Relaxed structures: Mn3Co8Si5

In Mn3Co8Si5, one Mn atom in 6 was replaced by Fe, Ni or Re. All runs used one cell of 32 atoms, in which the atoms and the lattice relaxed.

Mn3Co8Si5 (Pm-3m), spin-polarized, relaxed in r2SCAN:
{"group": "Pm-3m", "cell": {"a": 5.571}, "sites": [["Co", "8g", 0.2446, 0.2446, 0.2446], ["Mn", "3c", 0, 0.5, 0.5], ["Si", "1a", 0, 0, 0], ["Si", "1b", 0.5, 0.5, 0.5], ["Si", "3d", 0, 0, 0.5]]}

Mn3Co8Si5 (Pm-3m), spin-polarized, relaxed in PBEsol:
{"group": "Pm-3m", "cell": {"a": 5.553}, "sites": [["Co", "8g", 0.2446, 0.2446, 0.2446], ["Mn", "3c", 0, 0.5, 0.5], ["Si", "1a", 0, 0, 0], ["Si", "1b", 0.5, 0.5, 0.5], ["Si", "3d", 0, 0, 0.5]]}

Fe substituting for Mn in Mn3Co8Si5 (Pm-3m), 1 in 6, spin-polarized, relaxed in r2SCAN:
{"group": "I4/mmm", "cell": {"a": 7.872, "c": 11.171}, "sites": [["Co", "16n", 0, 0.2525, 0.3788], ["Co", "16n", 0, 0.2561, 0.1223], ["Fe", "2b", 0, 0, 0.5], ["Mn", "2a", 0, 0, 0], ["Mn", "8f", 0.25, 0.25, 0.25], ["Si", "4c", 0, 0.5, 0], ["Si", "4d", 0, 0.5, 0.25], ["Si", "4e", 0, 0, 0.2483], ["Si", "8h", 0.2487, 0.2487, 0]]}

Fe substituting for Mn in Mn3Co8Si5 (Pm-3m), 1 in 6, spin-polarized, relaxed in PBEsol:
{"group": "I4/mmm", "cell": {"a": 7.843, "c": 11.142}, "sites": [["Co", "16n", 0, 0.2526, 0.3786], ["Co", "16n", 0, 0.2562, 0.1223], ["Fe", "2b", 0, 0, 0.5], ["Mn", "2a", 0, 0, 0], ["Mn", "8f", 0.25, 0.25, 0.25], ["Si", "4c", 0, 0.5, 0], ["Si", "4d", 0, 0.5, 0.25], ["Si", "4e", 0, 0, 0.2483], ["Si", "8h", 0.2488, 0.2488, 0]]}

Ni substituting for Mn in Mn3Co8Si5 (Pm-3m), 1 in 6, spin-polarized, relaxed in r2SCAN:
{"group": "I4/mmm", "cell": {"a": 7.861, "c": 11.171}, "sites": [["Co", "16n", 0, 0.2517, 0.3793], ["Co", "16n", 0, 0.2561, 0.1223], ["Mn", "2a", 0, 0, 0], ["Mn", "8f", 0.25, 0.25, 0.25], ["Ni", "2b", 0, 0, 0.5], ["Si", "4c", 0, 0.5, 0], ["Si", "4d", 0, 0.5, 0.25], ["Si", "4e", 0, 0, 0.2493], ["Si", "8h", 0.2491, 0.2491, 0]]}

Ni substituting for Mn in Mn3Co8Si5 (Pm-3m), 1 in 6, spin-polarized, relaxed in PBEsol:
{"group": "I4/mmm", "cell": {"a": 7.841, "c": 11.059}, "sites": [["Co", "16n", 0, 0.2542, 0.1226], ["Co", "16n", 0, 0.2569, 0.3787], ["Mn", "2a", 0, 0, 0], ["Mn", "8f", 0.25, 0.25, 0.25], ["Ni", "2b", 0, 0, 0.5], ["Si", "4c", 0, 0.5, 0], ["Si", "4d", 0, 0.5, 0.25], ["Si", "4e", 0, 0, 0.2533], ["Si", "8h", 0.2492, 0.2492, 0.5]]}

Re substituting for Mn in Mn3Co8Si5 (Pm-3m), 1 in 6, spin-polarized, relaxed in r2SCAN:
{"group": "I4/mmm", "cell": {"a": 7.94, "c": 11.158}, "sites": [["Co", "16n", 0, 0.2551, 0.122], ["Co", "16n", 0, 0.2577, 0.3776], ["Mn", "2a", 0, 0, 0], ["Mn", "8f", 0.25, 0.25, 0.25], ["Re", "2b", 0, 0, 0.5], ["Si", "4c", 0, 0.5, 0], ["Si", "4d", 0, 0.5, 0.25], ["Si", "4e", 0, 0, 0.249], ["Si", "8h", 0.248, 0.248, 0]]}

Re substituting for Mn in Mn3Co8Si5 (Pm-3m), 1 in 6, spin-polarized, relaxed in PBEsol:
{"group": "I4/mmm", "cell": {"a": 7.918, "c": 11.103}, "sites": [["Co", "16n", 0, 0.2551, 0.1221], ["Co", "16n", 0, 0.2587, 0.3772], ["Mn", "2a", 0, 0, 0], ["Mn", "8f", 0.25, 0.25, 0.25], ["Re", "2b", 0, 0, 0.5], ["Si", "4c", 0, 0.5, 0], ["Si", "4d", 0, 0.5, 0.25], ["Si", "4e", 0, 0, 0.2492], ["Si", "8h", 0.2481, 0.2481, 0]]}
